Relaxed structures from a DFT study of Ti on N's site in free-standing monolayer h-BN

They can include metastable forms and reference structures, such as a clean host or a free molecule. Learned potentials proposed many of the starting structures, and made any amorphous part.

A slab (B81N80Ti, net moment 5 μB), relaxed in r2SCAN+rVV10:
162
Lattice="22.4948 0 0 -11.2474 19.4811 0 0 0 16" pbc="T T F"
Ti 0 1.443 6.772
B 1.301 2.194 8.519
B 21.194 2.195 8.519
B 11.248 19.422 8.519
N 2.502 1.44 8.819
N 19.993 1.44 8.817
N -1.248 3.611 8.818
N 1.248 3.611 8.816
N -9.994 18.759 8.819
N 9.994 18.759 8.817
B 0 4.333 8.875
B -8.744 19.479 8.878
B 8.745 19.479 8.874
B 3.748 2.163 8.966
B 18.748 2.163 8.965
N 3.748 3.607 8.989
N 18.748 3.607 8.992
B -2.497 4.328 8.967
B 2.498 4.328 8.963
N 0 5.77 9.018
N 11.248 16.597 8.991
B -9.997 17.319 8.967
B 9.998 17.319 8.964
N -7.5 18.761 9.022
N 7.501 18.761 9.016
B 4.997 0 9.075
B 17.498 0 9.07
N 4.996 1.443 9.062
N 17.499 1.443 9.06
B 6.246 2.164 9.116
B 16.25 2.164 9.116
N 6.246 3.607 9.119
N 16.249 3.607 9.122
B 4.996 4.327 9.077
B 17.499 4.327 9.082
N -2.497 5.769 9.063
N 2.498 5.77 9.058
N 4.997 5.77 9.116
N 17.498 5.77 9.124
B -3.747 6.491 9.119
B -1.249 6.492 9.073
B 1.249 6.492 9.07
B 3.747 6.491 9.112
N -1.249 7.934 9.138
N 1.249 7.934 9.134
N 9.999 14.433 9.118
N 12.497 14.433 9.122
B -8.749 15.155 9.119
B 8.749 15.155 9.113
B 11.248 15.155 9.079
N -8.749 16.598 9.064
N -6.25 16.597 9.141
N 6.251 16.597 9.132
N 8.75 16.598 9.058
B -7.499 17.318 9.076
B 7.5 17.318 9.069
N -5.001 18.76 9.14
N 5.001 18.76 9.134
B 7.497 0 9.167
B 9.997 0 9.206
B 12.498 0 9.205
B 14.999 0 9.164
N 7.496 1.443 9.16
N 9.997 1.443 9.202
N 12.498 1.443 9.201
N 14.999 1.443 9.159
B 8.746 2.164 9.183
B 11.248 2.164 9.204
B 13.749 2.164 9.184
N 8.747 3.607 9.184
N 11.248 3.607 9.204
N 13.749 3.607 9.186
B 7.496 4.328 9.16
B 9.997 4.329 9.198
B 12.498 4.329 9.2
B 14.999 4.328 9.164
N 7.497 5.771 9.171
N 9.997 5.772 9.202
N 12.498 5.772 9.205
N 14.998 5.771 9.177
B 6.247 6.492 9.157
B 8.747 6.493 9.193
B 11.248 6.493 9.207
B 13.748 6.493 9.198
B 16.248 6.492 9.165
N -3.748 7.934 9.163
N 3.748 7.935 9.154
N 6.248 7.936 9.179
N 8.748 7.936 9.2
N 11.248 7.937 9.21
N 13.748 7.936 9.206
N 16.247 7.936 9.189
B -4.997 8.657 9.188
B -2.498 8.656 9.168
B 0 8.656 9.155
B 2.499 8.656 9.162
B 4.998 8.657 9.177
B 7.498 8.658 9.194
B 9.998 8.658 9.205
B 12.498 8.658 9.209
B 14.998 8.658 9.203
N -4.998 10.1 9.206
N -2.499 10.1 9.199
N 0 10.1 9.192
N 2.499 10.1 9.192
N 4.999 10.1 9.195
N 7.498 10.101 9.198
N 9.998 10.102 9.201
N 12.497 10.102 9.205
N 14.997 10.101 9.208
B -6.248 10.823 9.209
B -3.749 10.822 9.209
B -1.249 10.822 9.205
B 1.25 10.822 9.202
B 3.749 10.822 9.2
B 6.249 10.823 9.198
B 8.748 10.824 9.195
B 11.248 10.824 9.195
B 13.747 10.824 9.202
N -6.249 12.266 9.206
N -3.749 12.266 9.218
N -1.25 12.265 9.222
N 1.25 12.265 9.218
N 3.75 12.266 9.209
N 6.249 12.266 9.195
N 8.749 12.267 9.18
N 11.248 12.267 9.174
N 13.747 12.267 9.188
B -7.499 12.989 9.187
B -4.999 12.988 9.21
B -2.499 12.987 9.222
B 0 12.987 9.224
B 2.5 12.987 9.216
B 5 12.988 9.199
B 7.499 12.989 9.178
B 9.998 12.99 9.159
B 12.497 12.99 9.163
N -7.499 14.432 9.164
N -5 14.431 9.201
N -2.5 14.431 9.223
N 0 14.43 9.228
N 2.5 14.431 9.217
N 5 14.431 9.191
N 7.5 14.432 9.154
B -6.25 15.153 9.17
B -3.75 15.152 9.208
B -1.25 15.152 9.225
B 1.25 15.152 9.222
B 3.75 15.152 9.2
B 6.25 15.153 9.16
N -3.75 16.596 9.196
N -1.25 16.595 9.221
N 1.25 16.595 9.219
N 3.751 16.596 9.188
B -5 17.317 9.159
B -2.5 17.317 9.206
B 0 17.317 9.219
B 2.501 17.317 9.201
B 5.001 17.317 9.152
N -2.501 18.76 9.198
N 0 18.76 9.214
N 2.501 18.76 9.194

A slab (B81N80Ti, net moment 5 μB), relaxed in r2SCAN+rVV10:
162
Lattice="22.4948 0 0 -11.2474 19.4811 0 0 0 16" pbc="T T F"
B -1.193 2.138 6.892
N -1.226 3.591 7.086
N 18.761 3.602 7.208
B -2.482 4.318 7.164
B 0 4.332 7.213
B 17.508 4.325 7.24
N -2.49 5.763 7.19
N 0.001 5.772 7.214
N 17.503 5.767 7.226
B -3.741 6.488 7.21
B -1.246 6.493 7.198
B 16.252 6.49 7.245
N -3.745 7.932 7.216
N -1.248 7.936 7.213
N 16.25 7.934 7.24
B -4.995 8.656 7.229
B -2.497 8.657 7.219
B 0.001 8.658 7.24
N -4.997 10.1 7.234
N -2.499 10.101 7.233
N 14.998 10.101 7.247
B -6.248 10.823 7.242
B -3.748 10.823 7.238
B -1.249 10.823 7.248
N -6.249 12.267 7.247
B 7.494 0.001 7.345
B 9.997 0.001 7.341
B 12.5 0.001 7.34
B 15.003 0.002 7.339
B 17.505 0.002 7.331
N 9.996 1.444 7.346
N 12.502 1.444 7.339
N 15.009 1.444 7.334
N 17.521 1.445 7.33
N 20.051 1.44 7.265
B 11.249 2.164 7.34
B 13.754 2.164 7.33
B 16.262 2.164 7.319
B 18.775 2.166 7.282
N 1.224 3.583 7.35
N 8.744 3.607 7.35
N 11.249 3.607 7.333
N 13.753 3.607 7.316
N 16.258 3.606 7.287
B 2.482 4.312 7.344
B 9.996 4.327 7.336
B 12.5 4.328 7.318
B 15.004 4.327 7.292
N 2.49 5.759 7.3
N 4.992 5.766 7.341
N 7.494 5.769 7.341
N 9.997 5.77 7.325
N 12.5 5.77 7.302
N 15.002 5.77 7.271
B 1.248 6.491 7.261
B 3.741 6.485 7.314
B 6.243 6.489 7.334
B 8.746 6.491 7.326
B 11.248 6.492 7.307
B 13.75 6.491 7.28
N 1.25 7.935 7.26
N 3.745 7.93 7.301
N 6.246 7.933 7.317
N 8.747 7.934 7.312
N 11.248 7.935 7.293
N 13.749 7.935 7.268
B 2.498 8.656 7.282
B 4.996 8.654 7.307
B 7.496 8.655 7.31
B 9.997 8.656 7.297
B 12.498 8.657 7.275
B 14.999 8.657 7.251
N 0.001 10.101 7.252
N 2.5 10.1 7.282
N 4.998 10.098 7.301
N 7.498 10.099 7.301
N 9.998 10.1 7.286
N 12.498 10.101 7.266
B 1.25 10.823 7.272
B 3.749 10.822 7.294
B 6.248 10.821 7.301
B 8.748 10.822 7.291
B 11.248 10.822 7.273
B 13.748 10.823 7.254
N -3.749 12.267 7.251
N -1.249 12.267 7.263
N 1.251 12.267 7.283
N 3.75 12.266 7.299
N 6.25 12.266 7.3
N 8.749 12.266 7.285
N 11.248 12.267 7.266
N 13.747 12.267 7.251
B -7.499 12.99 7.25
B -4.999 12.989 7.254
B -2.5 12.989 7.265
B 0.001 12.989 7.281
B 2.501 12.988 7.297
B 5 12.987 7.304
B 7.5 12.988 7.294
B 9.999 12.989 7.275
B 12.497 12.989 7.257
N -7.501 14.435 7.257
N -5.001 14.433 7.268
N -2.5 14.433 7.282
N 0.001 14.432 7.296
N 2.501 14.432 7.309
N 5.001 14.431 7.311
N 7.502 14.433 7.297
N 10 14.433 7.274
N 12.497 14.434 7.256
B -8.751 15.16 7.259
B -6.251 15.155 7.27
B -3.751 15.154 7.284
B -1.25 15.154 7.298
B 1.251 15.154 7.31
B 3.752 15.153 7.317
B 6.251 15.153 7.311
B 8.751 15.156 7.288
B 11.248 15.156 7.268
N -8.755 16.606 7.271
N -6.253 16.599 7.291
N -3.752 16.598 7.305
N -1.25 16.597 7.315
N 1.252 16.597 7.324
N 3.753 16.597 7.328
N 6.253 16.597 7.322
N 8.754 16.602 7.294
N 11.249 16.602 7.279
B -10.004 17.332 7.283
B -7.503 17.321 7.3
B -5.002 17.319 7.312
B -2.501 17.319 7.319
B 0.001 17.318 7.326
B 2.502 17.318 7.332
B 5.004 17.318 7.331
B 7.503 17.317 7.315
B 10.005 17.323 7.295
N -10.008 18.784 7.33
N -7.506 18.764 7.345
N -5.005 18.762 7.339
N -2.502 18.762 7.336
N 0.001 18.762 7.337
N 2.504 18.762 7.34
N 5.007 18.763 7.338
N 7.506 18.761 7.319
N 10.009 18.776 7.324
B 8.753 19.475 7.302
B 2.495 0.003 7.385
B 4.991 0.002 7.357
N 2.458 1.44 7.448
N 4.979 1.444 7.378
N 7.489 1.444 7.357
B 3.721 2.162 7.402
B 6.235 2.163 7.369
B 8.743 2.164 7.352
N 3.733 3.601 7.388
N 6.239 3.605 7.369
B 4.987 4.324 7.367
B 7.492 4.326 7.354
B 0.004 0.033 7.464
B 1.192 2.144 7.553
Ti -0.709 1.595 9.108

A slab (B81N80Ti, charge +1, net moment 2 μB), relaxed in r2SCAN+rVV10:
162
Lattice="22.4948 0 0 -11.2474 19.4811 0 0 0 16" pbc="T T F"
N 2.511 5.792 7.037
B 3.763 6.511 7.036
N 1.25 7.942 7.046
N 3.755 7.946 7.011
N 6.254 7.939 7.042
B 2.502 8.666 7.018
B 5.006 8.665 7.015
N 2.498 10.105 7.018
N 5 10.104 7.003
N 7.501 10.101 7.033
B 3.749 10.826 7.007
B 6.251 10.822 7.009
N 3.745 12.267 7.014
N 6.247 12.264 7.001
N 8.749 12.262 7.033
B 2.494 12.989 7.045
B 4.995 12.986 7.007
B 7.496 12.979 7.008
N 4.993 14.429 7.018
N 7.492 14.423 7.002
B 6.241 15.145 7.013
B 8.739 15.133 7.017
N 6.242 16.591 7.041
N 8.735 16.578 7.014
B 2.525 4.367 7.116
N 5.006 5.778 7.08
N 7.504 5.775 7.131
B 1.255 6.506 7.066
B 6.259 6.5 7.081
B 8.757 6.495 7.135
N 8.754 7.936 7.1
B -0.002 8.663 7.094
B 7.505 8.659 7.056
B 10.004 8.656 7.12
N -0.003 10.103 7.089
N 10.002 10.099 7.096
B -1.254 10.825 7.135
B 1.246 10.827 7.054
B 8.752 10.818 7.052
B 11.251 10.817 7.126
N -1.256 12.268 7.142
N 1.244 12.268 7.066
N 11.248 12.263 7.115
B -0.006 12.99 7.112
B 9.998 12.978 7.065
N -0.008 14.434 7.134
N 2.493 14.432 7.067
N 9.996 14.425 7.055
B 11.242 15.138 7.13
B 1.243 15.154 7.114
B 3.742 15.151 7.056
N 1.243 16.598 7.147
N 3.744 16.596 7.094
B 2.493 17.317 7.142
B 4.991 17.314 7.097
B 7.485 17.305 7.052
B 9.976 17.281 7.063
N 9.956 18.726 7.093
N 7.488 18.753 7.145
B 9.994 0.003 7.241
B 12.494 0.001 7.213
B 14.993 -0.001 7.202
N 9.997 1.446 7.243
N 12.501 1.444 7.237
B 8.751 2.169 7.243
B 11.251 2.166 7.238
N 3.754 3.62 7.224
N 6.252 3.614 7.215
N 8.752 3.61 7.214
N 11.253 3.608 7.233
N 1.269 3.664 7.173
B 5.012 4.342 7.167
B 7.507 4.335 7.185
B 10.005 4.331 7.208
B 12.505 4.328 7.243
B 0.008 4.354 7.248
N 0.002 5.779 7.155
N 10.004 5.772 7.179
N 12.505 5.77 7.231
B -1.249 6.498 7.2
B 11.255 6.492 7.192
B 13.755 6.49 7.246
N -3.742 7.925 7.242
N -1.249 7.935 7.159
N 11.254 7.934 7.167
N 13.754 7.932 7.227
B -4.994 8.652 7.244
B -2.5 8.658 7.193
B 12.503 8.654 7.188
B 15.002 8.653 7.237
N -4.997 10.097 7.228
N -2.502 10.1 7.177
N 12.501 10.098 7.171
N 14.999 10.097 7.224
B -6.248 10.819 7.228
B -3.751 10.823 7.204
B 13.749 10.818 7.197
N -6.252 12.266 7.231
N -3.755 12.268 7.207
N 13.746 12.264 7.199
B -5.004 12.989 7.23
B -2.505 12.99 7.184
B 12.496 12.98 7.164
B 14.993 12.985 7.227
N -2.509 14.435 7.202
N 12.492 14.43 7.185
B 13.738 15.149 7.248
B -3.757 15.156 7.241
B -1.257 15.155 7.181
N -1.259 16.599 7.206
N 11.238 16.593 7.165
B -2.507 17.321 7.246
B -0.006 17.319 7.19
N -0.005 18.762 7.216
N 2.497 18.76 7.186
N 4.996 18.758 7.167
B 6.239 19.477 7.205
B 8.721 19.463 7.218
B 7.494 0.006 7.289
N 7.493 1.449 7.273
N 15.007 1.441 7.251
N 17.517 1.436 7.293
B 6.252 2.176 7.276
B 13.753 2.163 7.252
B 16.257 2.16 7.288
N 13.756 3.605 7.266
N 16.262 3.601 7.316
B 15.006 4.325 7.288
B 17.51 4.32 7.338
N -2.481 5.75 7.284
N 15.007 5.766 7.28
N 17.51 5.76 7.311
B -3.738 6.481 7.28
B 16.256 6.487 7.284
N 16.254 7.929 7.26
N -7.508 14.436 7.253
N -5.009 14.436 7.251
B -6.257 15.155 7.274
N -8.767 16.605 7.316
N -6.266 16.605 7.313
N -3.762 16.602 7.266
B -7.511 17.321 7.343
B -5.008 17.323 7.304
B 12.476 17.304 7.315
N -5.014 18.769 7.325
N -2.508 18.765 7.261
B 2.489 0.015 7.437
B 4.993 0.011 7.362
N 20.041 1.418 7.421
N 4.988 1.455 7.35
B 3.759 2.192 7.373
B 18.768 2.153 7.366
N -1.203 3.565 7.414
N 18.771 3.591 7.383
B -2.475 4.306 7.358
N -7.522 18.776 7.391
B 11.127 19.421 7.413
N 2.474 1.471 7.539
N -10.042 18.783 7.465
B -1.192 2.119 7.58
B 1.269 2.323 7.572
Ti 0.637 1.013 8.999

A slab (B81N80Ti, charge +1), relaxed in r2SCAN+rVV10:
162
Lattice="22.4948 0 0 -11.2474 19.4811 0 0 0 16" pbc="T T F"
B 7.504 0.002 7.004
B 10 0.001 6.961
B 12.496 0.001 6.971
B 14.991 0.002 7.03
N 7.502 1.445 7.007
N 9.999 1.444 6.958
N 12.496 1.444 6.964
N 14.993 1.445 7.022
B 8.753 2.168 6.978
B 11.248 2.167 6.955
B 13.742 2.168 6.984
N 8.75 3.61 6.98
N 11.248 3.609 6.953
N 13.745 3.609 6.976
B 7.504 4.333 7.016
B 10 4.332 6.964
B 12.496 4.332 6.959
B 14.991 4.333 7.005
N 7.5 5.774 7.016
N 9.998 5.774 6.969
N 12.497 5.774 6.96
N 14.995 5.774 6.993
B 6.254 6.497 7.048
B 8.751 6.496 6.992
B 11.248 6.496 6.964
B 13.745 6.496 6.971
B 16.242 6.497 7.016
N 6.25 7.938 7.041
N 8.749 7.938 6.999
N 11.248 7.938 6.973
N 13.746 7.938 6.971
N 16.246 7.937 6.997
B -5 8.659 7.011
B 7.5 8.659 7.021
B 9.999 8.659 6.991
B 12.497 8.659 6.974
B 14.995 8.659 6.979
N -4.999 10.1 6.993
N -2.499 10.098 7.023
N 4.999 10.101 7.048
N 7.499 10.102 7.029
N 9.998 10.102 7.008
N 12.497 10.102 6.988
N 14.996 10.102 6.98
B -6.249 10.822 6.984
B -3.749 10.821 6.998
B -1.249 10.821 7.024
B 1.25 10.821 7.044
B 3.75 10.821 7.048
B 6.249 10.822 7.041
B 8.749 10.821 7.027
B 11.248 10.82 7.008
B 13.747 10.821 6.99
N -6.249 12.266 6.988
N -3.749 12.265 6.985
N -1.25 12.263 6.999
N 1.25 12.263 7.021
N 3.75 12.265 7.038
N 6.249 12.266 7.049
N 11.248 12.266 7.036
N 13.747 12.266 7.01
B -7.497 12.984 7.008
B -4.998 12.986 6.986
B -2.499 12.986 6.985
B 0 12.986 7.001
B 2.499 12.986 7.024
B 4.998 12.986 7.046
B 12.498 12.982 7.039
N -7.499 14.431 7.034
N -5 14.431 6.992
N -2.5 14.43 6.975
N 0 14.429 6.986
N 2.5 14.43 7.014
B -6.247 15.149 7.022
B -3.748 15.151 6.983
B -1.249 15.151 6.974
B 1.25 15.151 6.994
B 3.748 15.151 7.032
N -6.25 16.597 7.048
N -3.75 16.596 6.988
N -1.25 16.595 6.967
N 1.25 16.595 6.985
N 3.75 16.596 7.033
B -4.995 17.317 7.024
B -2.498 17.317 6.973
B 0 17.317 6.969
B 2.498 17.317 7.003
N -4.997 18.762 7.042
N -2.499 18.761 6.973
N 0 18.76 6.961
N 2.499 18.76 6.997
B 5.013 0.004 7.114
B 17.482 0.004 7.144
N 5.009 1.446 7.129
N 17.486 1.446 7.146
B 6.261 2.17 7.061
B 16.234 2.17 7.07
N 6.253 3.61 7.064
N 16.242 3.61 7.058
B 5.011 4.336 7.125
B 17.485 4.336 7.112
N 5.002 5.774 7.098
N 17.493 5.774 7.071
B 3.755 6.497 7.125
B 18.741 6.496 7.096
N -3.749 7.935 7.051
N -1.249 7.93 7.113
N 1.25 7.931 7.128
N 3.75 7.935 7.09
B -2.5 8.657 7.06
B 0 8.656 7.099
B 2.501 8.657 7.091
B 5.001 8.659 7.058
N 0 10.097 7.053
N 2.5 10.098 7.06
N 8.749 12.266 7.05
B 7.498 12.983 7.061
B 9.998 12.982 7.061
N 5 14.431 7.052
N 7.499 14.43 7.087
N 9.998 14.43 7.102
N 12.497 14.431 7.08
B -8.745 15.143 7.08
B 6.247 15.149 7.079
B 8.746 15.143 7.118
B 11.248 15.141 7.119
N -8.747 16.594 7.135
N 6.25 16.597 7.101
B -7.492 17.313 7.113
B 4.995 17.317 7.07
N 4.997 18.761 7.079
B 3.778 2.175 7.244
N 3.759 3.612 7.23
N 18.736 3.612 7.224
N -2.502 5.771 7.18
N 2.503 5.771 7.198
B -1.252 6.494 7.187
B 1.253 6.494 7.199
N 8.747 16.594 7.172
N 11.248 16.596 7.186
B 7.492 17.313 7.156
B 9.992 17.296 7.22
B 12.504 17.296 7.2
N -7.495 18.763 7.171
N 7.495 18.763 7.206
B 2.53 0.006 7.302
B 19.966 0.006 7.324
B 18.717 2.176 7.252
B 2.514 4.338 7.283
B 19.981 4.338 7.273
N 0 5.764 7.268
N -9.993 18.761 7.302
N 9.995 18.761 7.322
B 11.249 19.444 7.332
N 2.528 1.447 7.412
N 19.967 1.449 7.422
B 0 4.337 7.417
N -1.262 3.612 7.46
N 1.262 3.611 7.464
B 1.322 2.193 7.687
B 21.173 2.196 7.688
Ti -0.002 1.149 9.047

A slab (B81N80Ti, charge +1, net moment 4 μB), relaxed in r2SCAN+rVV10:
162
Lattice="22.4948 0 0 -11.2474 19.4811 0 0 0 16" pbc="T T F"
B 14.995 8.659 6.849
N -4.999 10.1 6.841
N 14.996 10.101 6.844
B -6.25 10.822 6.838
B -3.75 10.823 6.847
N -6.25 12.266 6.838
N -3.749 12.265 6.838
B -4.999 12.986 6.837
B -2.499 12.987 6.848
N -5 14.431 6.843
N -2.5 14.431 6.846
B -3.749 15.151 6.846
B 7.501 0.001 6.9
B 9.999 0.001 6.879
B 12.497 0.001 6.893
B 14.995 0.001 6.941
N 7.496 1.444 6.921
N 9.997 1.444 6.887
N 12.498 1.444 6.889
N 14.999 1.444 6.927
B 8.749 2.166 6.907
B 11.247 2.166 6.885
B 13.745 2.166 6.899
N 8.747 3.608 6.919
N 11.247 3.608 6.886
N 13.747 3.608 6.886
N 16.247 3.608 6.926
B 9.998 4.331 6.901
B 12.496 4.331 6.88
B 14.993 4.331 6.892
B 17.489 4.334 6.946
N 9.997 5.772 6.905
N 12.497 5.773 6.874
N 14.996 5.772 6.873
N 17.496 5.771 6.908
B 8.749 6.495 6.931
B 11.247 6.495 6.887
B 13.745 6.495 6.865
B 16.243 6.496 6.875
B 18.741 6.497 6.918
N -3.749 7.934 6.885
N -1.249 7.933 6.944
N 8.748 7.937 6.933
N 11.247 7.937 6.888
N 13.746 7.937 6.857
N 16.246 7.936 6.854
B -5.001 8.659 6.857
B -2.501 8.659 6.897
B 9.998 8.658 6.912
B 12.496 8.658 6.871
N -2.499 10.099 6.872
N 0.001 10.098 6.922
N 9.998 10.101 6.921
N 12.497 10.102 6.876
B -1.249 10.823 6.886
B 1.251 10.823 6.933
B 8.749 10.821 6.947
B 11.247 10.821 6.906
B 13.746 10.822 6.861
N -1.249 12.264 6.869
N 1.251 12.265 6.915
N 11.247 12.267 6.926
N 13.746 12.267 6.873
B -7.499 12.986 6.86
B 0.001 12.987 6.886
B 2.501 12.987 6.932
B 12.497 12.984 6.912
N -7.5 14.432 6.877
N 0.001 14.43 6.878
N 2.501 14.431 6.926
N 12.496 14.432 6.944
B -6.248 15.15 6.866
B 13.747 15.148 6.924
B -1.249 15.152 6.86
B 1.251 15.152 6.899
N -6.251 16.596 6.89
N -3.751 16.596 6.858
N -1.25 16.596 6.862
N 1.252 16.596 6.896
B -7.495 17.311 6.942
B -4.997 17.316 6.882
B -2.498 17.317 6.863
B 0.001 17.317 6.878
B 2.5 17.317 6.921
N -5.001 18.761 6.909
N -2.5 18.761 6.876
N 0.001 18.761 6.879
N 2.502 18.761 6.916
B 5.005 0 6.963
B 17.491 0.001 7.027
N 4.994 1.444 6.999
N 17.499 1.444 7.009
B 6.252 2.167 6.967
B 16.242 2.167 6.951
N 6.246 3.607 6.988
N 18.747 3.607 7.017
B 5.004 4.332 7.037
B 7.501 4.331 6.953
B 19.984 4.337 7.036
N -2.499 5.769 6.974
N 4.998 5.77 7.026
N 7.498 5.772 6.959
B -1.252 6.498 6.99
B 1.253 6.498 7.048
B 3.753 6.494 7.036
B 6.252 6.495 6.987
N 1.25 7.933 6.998
N 3.749 7.933 7.007
N 6.249 7.935 6.979
B 0 8.659 6.954
B 2.502 8.659 6.989
B 5.001 8.658 6.986
B 7.5 8.658 6.956
N 2.5 10.099 6.962
N 4.999 10.1 6.975
N 7.499 10.101 6.958
B 3.751 10.823 6.964
B 6.25 10.822 6.969
N 3.751 12.265 6.955
N 6.25 12.266 6.974
N 8.749 12.266 6.965
B 5 12.987 6.968
B 7.499 12.986 6.981
B 9.998 12.984 6.962
N 5.002 14.431 6.974
N 7.501 14.433 7.005
N 9.999 14.432 7.002
B 6.249 15.15 7
B 8.749 15.148 7.027
B 11.248 15.145 7.003
B 3.75 15.152 6.951
N -8.75 16.598 6.963
N 3.752 16.597 6.952
N 6.253 16.597 7.02
B 4.998 17.316 6.986
B 12.5 17.305 7.047
N -7.499 18.76 6.989
N 5.003 18.762 6.985
B 3.759 2.168 7.082
B 18.733 2.172 7.059
N 3.746 3.605 7.103
B 2.508 4.332 7.137
N 0 5.768 7.061
N 2.497 5.766 7.079
N 8.753 16.6 7.078
N 11.249 16.598 7.071
B 7.497 17.312 7.065
B 10 17.306 7.125
N -9.994 18.767 7.135
N 7.503 18.762 7.09
B -8.731 19.471 7.094
N 2.492 1.435 7.165
N 20 1.442 7.18
N -1.246 3.606 7.15
N 1.238 3.597 7.235
B -0.002 4.344 7.152
N 10.003 18.773 7.236
B 8.736 19.476 7.173
B 21.195 2.199 7.342
B 1.295 2.178 7.375
B 11.263 19.431 7.357
Ti -0.029 1.439 9.163

A slab (B81N80Ti, charge +2, net moment 3 μB), relaxed in HSE06:
162
Lattice="22.4557 0 0 -11.2278 19.4472 0 0 0 16" pbc="T T F"
N 2.499 5.767 7.035
B 1.252 6.498 7.049
B 3.756 6.496 7.026
B 6.249 6.489 7.046
N 1.248 7.922 7.03
N 3.745 7.925 7.001
N 6.241 7.923 7.015
N 8.736 7.922 7.049
B 4.997 8.648 6.997
B 7.492 8.644 7.02
B 2.499 8.65 7.004
N 2.495 10.084 6.999
N 4.991 10.084 6.985
N 7.487 10.083 7.005
B 1.246 10.807 7.022
B 3.744 10.806 6.987
B 6.24 10.802 6.988
B 8.735 10.798 7.021
N 1.245 12.245 7.027
N 3.742 12.245 6.99
N 6.238 12.243 6.985
N 8.734 12.242 7.016
B 2.493 12.966 7.011
B 4.989 12.963 6.988
B 7.484 12.956 6.998
B 9.98 12.952 7.048
N 2.494 14.407 7.027
N 4.99 14.406 6.999
N 7.485 14.402 7.003
B 3.739 15.125 7.022
B 6.233 15.119 7.005
B 8.727 15.107 7.027
N 6.238 16.567 7.031
N 8.73 16.56 7.037
B 12.474 0.003 7.131
B 14.965 0.002 7.132
N 12.478 1.443 7.148
B 11.23 2.164 7.148
N 1.244 3.619 7.101
N 6.238 3.605 7.148
N 8.734 3.604 7.136
N 11.231 3.603 7.143
B 5.009 4.336 7.115
B 7.497 4.329 7.118
B 9.987 4.325 7.126
B 2.52 4.352 7.08
N 0 5.763 7.118
N 4.993 5.764 7.054
N 7.488 5.763 7.078
N 9.983 5.762 7.104
N 12.479 5.761 7.141
B -1.255 6.494 7.15
B 8.74 6.485 7.075
B 11.232 6.483 7.112
N -1.249 7.92 7.114
N 11.231 7.921 7.095
N 13.725 7.92 7.141
B -2.5 8.647 7.132
B -0.002 8.65 7.062
B 9.985 8.641 7.063
B 12.477 8.64 7.113
N -4.991 10.081 7.149
N -2.497 10.082 7.115
N -0.002 10.082 7.052
N 9.982 10.081 7.05
N 12.477 10.081 7.106
N 14.971 10.081 7.145
B -3.746 10.804 7.132
B -1.251 10.806 7.082
B 11.229 10.796 7.076
B 13.723 10.797 7.128
B 16.217 10.8 7.149
N -3.746 12.245 7.133
N -1.251 12.245 7.083
N 11.228 12.241 7.08
N 13.722 12.242 7.138
B -2.498 12.966 7.113
B -0.003 12.967 7.059
B 12.475 12.951 7.121
N -2.501 14.408 7.126
N -0.004 14.407 7.073
N 9.98 14.402 7.056
B -1.25 15.127 7.107
B 1.245 15.127 7.059
B 11.224 15.102 7.118
N -1.253 16.57 7.125
N 1.245 16.569 7.083
N 3.743 16.568 7.052
B 9.966 17.249 7.081
B -0.002 17.289 7.113
B 2.491 17.288 7.082
B 4.984 17.285 7.063
B 7.474 17.275 7.051
N -0.002 18.73 7.132
N 2.496 18.73 7.115
N 4.992 18.729 7.114
N 7.484 18.727 7.119
N 9.963 18.721 7.102
B 7.49 0.005 7.194
B 9.981 0.004 7.152
B 17.452 0 7.15
N 7.481 1.445 7.185
N 9.98 1.444 7.154
N 14.977 1.442 7.167
N 17.48 1.44 7.212
B 6.25 2.172 7.194
B 8.739 2.166 7.157
B 13.723 2.163 7.162
B 16.216 2.164 7.199
N 3.741 3.606 7.158
N 13.727 3.601 7.171
N 16.225 3.6 7.217
B 12.478 4.323 7.151
B 14.969 4.323 7.19
B 17.461 4.325 7.238
B -0.004 4.355 7.172
N -2.487 5.75 7.213
N 14.974 5.76 7.183
N 17.471 5.757 7.218
B 13.724 6.482 7.154
B 16.216 6.483 7.19
B 18.71 6.483 7.2
N -3.741 7.917 7.168
N 16.22 7.919 7.172
B 14.97 8.64 7.152
B 17.463 8.642 7.163
N -6.241 12.244 7.155
B -4.993 12.962 7.153
B 14.969 12.957 7.159
N -7.491 14.406 7.187
N -4.997 14.408 7.171
N 12.472 14.403 7.151
B -6.24 15.119 7.196
B -3.745 15.125 7.158
B 13.72 15.11 7.196
N -6.248 16.57 7.225
N -3.751 16.571 7.176
N 11.223 16.565 7.16
B -4.99 17.286 7.209
B -2.496 17.289 7.157
N -4.999 18.733 7.225
N -2.5 18.731 7.17
B 8.702 19.434 7.172
B 5.001 0.005 7.253
N 4.981 1.448 7.255
N 19.996 1.427 7.311
B 1.289 2.249 7.266
B 3.77 2.187 7.263
B 18.707 2.165 7.267
N -1.218 3.578 7.31
N 18.726 3.594 7.279
B 19.954 4.324 7.267
N -8.744 16.571 7.257
B 12.466 17.25 7.265
B -7.484 17.274 7.254
N -7.496 18.733 7.276
B -8.714 19.436 7.297
B 11.172 19.367 7.267
N 2.464 1.448 7.368
B 21.181 2.177 7.387
N -10.003 18.751 7.369
Ti 0.807 0.975 9.015
